Relaxed crystal structures

BiCoO3 (I4/m), relaxed in r2SCAN:
{"group": "I4/m", "cell": {"a": 11.675, "c": 3.686}, "sites": [["Bi", "8h", 0.1707, 0.1431, 0.5], ["Co", "8h", 0.374, 0.97, 0], ["O", "8h", 0.3974, 0.9756, 0.5], ["O", "8h", 0.2317, 0.0476, 0], ["O", "8h", 0.3349, 0.2167, 0.5]]}

BaCo3O6 (Cmcm), relaxed in r2SCAN:
{"group": "Cmcm", "cell": {"a": 8.448, "b": 4.879, "c": 12.227}, "sites": [["Ba", "4c", 0, 0.6654, 0.25], ["Co", "4a", 0, 0, 0], ["Co", "8e", 0.3328, 0, 0], ["O", "8f", 0, 0.3323, 0.0783], ["O", "16h", 0.3329, 0.3338, 0.0789]]}

TlCo2SbO6 (P312), relaxed in r2SCAN:
{"group": "P312", "cell": {"a": 5.042, "c": 6.688}, "sites": [["Sb", "1a", 0, 0, 0], ["Co", "1c", "1/3", "2/3", 0], ["Co", "1e", "2/3", "1/3", 0], ["Tl", "1d", "1/3", "2/3", 0.5], ["O", "6l", 0.3453, -0.0001, 0.1479]]}

TlCo2SbO6 (Cmcm), relaxed in r2SCAN:
{"group": "Cmcm", "cell": {"a": 8.71, "b": 5.054, "c": 13.372}, "sites": [["Tl", "4c", 0, 0.626, 0.25], ["Sb", "4a", 0, 0, 0], ["Co", "8e", 0.333, 0, 0], ["O", "8f", 0, 0.3452, 0.0739], ["O", "16h", 0.3277, 0.3267, 0.0741]]}

TlCo2SbO6 (P-6c2), no spin, relaxed in r2SCAN:
{"group": "P-6c2", "cell": {"a": 5.042, "c": 13.367}, "sites": [["Sb", "2a", 0, 0, 0], ["Co", "2c", "1/3", "2/3", 0], ["Co", "2e", "2/3", "1/3", 0], ["Tl", "2d", "1/3", "2/3", 0.25], ["O", "12l", 0.3453, -0.0001, 0.074]]}

TlCoMn2O6 (P-31m), relaxed in r2SCAN:
{"group": "P-31m", "cell": {"a": 4.892, "c": 6.634}, "sites": [["Co", "1a", 0, 0, 0], ["Mn", "2c", "1/3", "2/3", 0], ["Tl", "1b", 0, 0, 0.5], ["O", "6k", 0.3347, 0, 0.1475]]}

TlCoTi2O6 (P-31m), relaxed in r2SCAN:
{"group": "P-31m", "cell": {"a": 5.036, "c": 6.661}, "sites": [["Co", "1a", 0, 0, 0], ["Ti", "2c", "1/3", "2/3", 0], ["Tl", "1b", 0, 0, 0.5], ["O", "6k", 0.3284, 0, 0.1494]]}

TlCo2SbO6 (P63/m), no spin, relaxed in r2SCAN:
{"group": "P6_3/m", "cell": {"a": 5.043, "c": 13.37}, "sites": [["Tl", "2c", "1/3", "2/3", 0.25], ["Co", "4f", "1/3", "2/3", 0.5012], ["Sb", "2b", 0, 0, 0], ["O", "12i", 0.0018, 0.3462, 0.0739]]}

TlCo2RuO6 (P312), relaxed in r2SCAN:
{"group": "P312", "cell": {"a": 4.96, "c": 6.624}, "sites": [["Ru", "1a", 0, 0, 0], ["Co", "1c", "1/3", "2/3", 0], ["Co", "1e", "2/3", "1/3", 0], ["Tl", "1d", "1/3", "2/3", 0.5], ["O", "6l", 0.3421, 0.0005, 0.149]]}

TlCo2PtO6 (P312), relaxed in r2SCAN:
{"group": "P312", "cell": {"a": 5.033, "c": 6.564}, "sites": [["Pt", "1a", 0, 0, 0], ["Co", "1c", "1/3", "2/3", 0], ["Co", "1e", "2/3", "1/3", 0], ["Tl", "1d", "1/3", "2/3", 0.5], ["O", "6l", 0.3487, 0.001, 0.1458]]}

Bi2CoRhO6 (C2/m), relaxed in r2SCAN:
{"group": "I2/m", "cell": {"a": 11.896, "b": 3.802, "c": 11.917, "beta": 91.51}, "sites": [["Bi", "4i", 0.1374, 0.5, 0.1795], ["Bi", "4i", 0.1691, 0.5, 0.8493], ["Co", "4i", 0.9691, 0, 0.3752], ["Rh", "4i", 0.3674, 0, 0.0287], ["O", "4i", 0.9737, 0.5, 0.3935], ["O", "4i", 0.3989, 0.5, 0.0221], ["O", "4i", 0.0487, 0, 0.24], ["O", "4i", 0.2172, 0, 0.9465], ["O", "4i", 0.2279, 0.5, 0.3334], ["O", "4i", 0.3333, 0.5, 0.7872]]}
